Relaxed structures: P63/mmc Na3Sb(0001) on P63/mmc WSe2(0001)

3 cells of Na3Sb(0001) on 7 of WSe2(0001), with [1-100] along [5-4-10]; the film is strained by −4.9% and −4.9% in the plane and +0.8% along its normal. The learned potential PET-MAD placed the film on the substrate, for up to three pairs of terminations. DFT then relaxed up to 6 Å on each side of the interface, with the rest of the substrate held and the rest of the film rigid, and the same atoms of each slab alone.

The interface (45 Na, 15 Sb, 56 Se and 28 W atoms), relaxed in r2SCAN+rVV10:
144
Lattice="-1.6497 8.5719 0 -6.5986 -5.7146 0 0 0 61.44" pbc="T T F"
Se -6.592 -1.912 6.866
Se -3.293 -1.912 6.866
Se -4.942 0.946 6.866
Se -1.643 0.946 6.866
Se -6.592 3.803 6.866
Se -3.293 3.803 6.866
Se -1.643 6.66 6.866
W -6.595 -3.817 8.529
W -4.945 -0.959 8.529
W -1.646 -0.959 8.529
W -6.595 1.898 8.529
W -3.296 1.898 8.529
W -4.945 4.755 8.529
W -1.646 4.755 8.529
Se -6.595 -1.912 10.19
Se -3.296 -1.912 10.19
Se -4.945 0.945 10.19
Se -1.646 0.945 10.19
Se -6.595 3.803 10.19
Se -3.296 3.803 10.19
Se -1.646 6.66 10.19
Se -6.599 -3.81 13.505
Se -4.949 -0.952 13.505
Se -1.65 -0.952 13.505
Se -6.599 1.905 13.505
Se -3.299 1.905 13.505
Se -4.949 4.762 13.505
Se -1.65 4.762 13.505
W -6.599 -1.905 15.172
W -3.299 -1.905 15.172
W -4.949 0.952 15.172
W -1.65 0.952 15.172
W -6.599 3.81 15.172
W -3.299 3.81 15.172
W -1.65 6.667 15.172
Se -6.599 -3.81 16.838
Se -4.949 -0.952 16.838
Se -1.65 -0.952 16.838
Se -6.599 1.905 16.838
Se -3.299 1.905 16.838
Se -4.949 4.762 16.838
Se -1.65 4.762 16.838
Se -6.599 -1.905 20.047
Se -3.299 -1.905 20.047
Se -4.949 0.952 20.047
Se -1.65 0.952 20.047
Se -6.599 3.81 20.047
Se -3.299 3.81 20.047
Se -1.65 6.667 20.047
W -6.599 -3.81 21.713
W -4.949 -0.952 21.713
W -1.65 -0.952 21.713
W -6.599 1.905 21.713
W -3.299 1.905 21.713
W -4.949 4.762 21.713
W -1.65 4.762 21.713
Se -6.599 -1.905 23.38
Se -3.299 -1.905 23.38
Se -4.949 0.952 23.38
Se -1.65 0.952 23.38
Se -6.599 3.81 23.38
Se -3.299 3.81 23.38
Se -1.65 6.667 23.38
Se -6.633 -3.807 26.631
Se -4.989 -0.955 26.62
Se -1.683 -0.956 26.62
Se -6.64 1.902 26.628
Se -3.335 1.907 26.619
Se -4.982 4.755 26.63
Se -1.686 4.76 26.628
W -6.639 -1.899 28.301
W -3.336 -1.905 28.286
W -4.983 0.947 28.286
W -1.691 0.947 28.286
W -6.635 3.804 28.299
W -3.327 3.805 28.3
W -1.691 6.656 28.3
Se -6.632 -3.806 29.96
Se -4.982 -0.956 29.96
Se -1.686 -0.952 29.96
Se -6.642 1.902 29.962
Se -3.339 1.901 29.961
Se -4.983 4.754 29.959
Se -1.686 4.76 29.99
Na -2.887 -2.294 32.53
Na -5.521 0.735 32.523
Na -1.596 1.533 32.525
Na -6.653 3.805 33.356
Na -1.697 4.764 33.49
Sb -5.52 -1.901 34.14
Sb -3.902 2.831 34.137
Sb -2.272 7.636 34.143
Na -3.352 0.001 35.019
Na -6.284 1.046 35.629
Na -0.954 2.007 35.631
Na -4.425 5.499 35.633
Na -5.536 -1.883 37.314
Na -3.881 2.832 37.313
Na -2.275 7.612 37.317
Na -3.35 -0.004 38.889
Sb -6.099 0.949 38.889
Sb -1.15 1.902 38.889
Na -6.649 3.805 38.889
Na -1.7 4.758 38.889
Sb -4.449 5.712 38.889
Na -5.549 -1.91 40.459
Na -3.899 2.852 40.459
Na -2.25 7.614 40.459
Na -6.099 0.949 42.068
Na -1.15 1.901 42.068
Na -4.45 5.711 42.068
Sb -5.548 -1.909 43.639
Na -3.349 -0.004 43.64
Sb -3.899 2.854 43.639
Na -6.649 3.806 43.64
Na -1.7 4.758 43.64
Sb -2.249 7.616 43.639
Na -6.098 0.949 45.209
Na -1.149 1.901 45.209
Na -4.449 5.711 45.209
Na -5.548 -1.91 46.817
Na -3.899 2.853 46.817
Na -2.249 7.615 46.817
Na -3.35 -0.004 48.388
Sb -6.099 0.949 48.388
Sb -1.15 1.902 48.388
Na -6.649 3.805 48.388
Na -1.7 4.758 48.388
Sb -4.449 5.712 48.388
Na -5.549 -1.91 49.958
Na -3.899 2.852 49.958
Na -2.25 7.614 49.958
Na -6.103 0.939 51.516
Na -1.154 1.892 51.516
Na -4.454 5.701 51.516
Na -3.352 -0.006 52.969
Na -6.651 3.804 52.969
Na -1.702 4.756 52.969
Sb -5.552 -1.911 53.154
Sb -3.902 2.851 53.154
Sb -2.252 7.613 53.154
Na -6.103 0.944 54.6
Na -1.154 1.896 54.6
Na -4.454 5.706 54.6

The strained slab of P63/mmc Na3Sb(0001) alone (45 Na and 15 Sb atoms), relaxed in r2SCAN+rVV10:
60
Lattice="-1.6497 8.5719 0 -6.5986 -5.7146 0 0 0 35.84" pbc="T T F"
Na -1.312 1.772 6.945
Na -4.489 5.903 6.947
Na -5.933 0.88 6.954
Na -6.657 3.803 8.34
Sb -5.551 -1.904 8.417
Sb -3.908 2.836 8.419
Na -1.712 4.754 8.368
Sb -2.269 7.618 8.42
Na -3.363 -0.011 8.972
Na -6.214 0.984 10.032
Na -1.06 1.964 10.035
Na -4.448 5.585 10.032
Na -5.539 -1.892 11.611
Na -3.899 2.828 11.613
Na -2.28 7.614 11.614
Na -3.356 -0.01 13.185
Sb -6.105 0.944 13.184
Sb -1.156 1.896 13.184
Na -6.655 3.8 13.185
Na -1.706 4.752 13.185
Sb -4.455 5.706 13.184
Na -5.555 -1.915 14.754
Na -3.905 2.847 14.754
Na -2.255 7.609 14.754
Na -6.105 0.943 16.363
Na -1.156 1.896 16.363
Na -4.456 5.705 16.363
Sb -5.554 -1.914 17.935
Na -3.355 -0.009 17.935
Sb -3.904 2.848 17.935
Na -6.654 3.8 17.935
Na -1.706 4.753 17.935
Sb -2.255 7.61 17.935
Na -6.104 0.943 19.505
Na -1.155 1.896 19.505
Na -4.454 5.705 19.505
Na -5.554 -1.915 21.112
Na -3.905 2.847 21.112
Na -2.255 7.609 21.112
Na -3.356 -0.01 22.683
Sb -6.105 0.944 22.683
Sb -1.156 1.896 22.683
Na -6.655 3.8 22.683
Na -1.706 4.752 22.683
Sb -4.455 5.706 22.683
Na -5.555 -1.915 24.253
Na -3.905 2.847 24.253
Na -2.255 7.609 24.253
Na -6.109 0.934 25.812
Na -1.16 1.886 25.812
Na -4.459 5.696 25.812
Na -3.358 -0.012 27.264
Na -6.657 3.798 27.264
Na -1.708 4.751 27.264
Sb -5.558 -1.916 27.45
Sb -3.908 2.846 27.45
Sb -2.258 7.608 27.45
Na -6.109 0.938 28.895
Na -1.16 1.891 28.895
Na -4.459 5.701 28.895
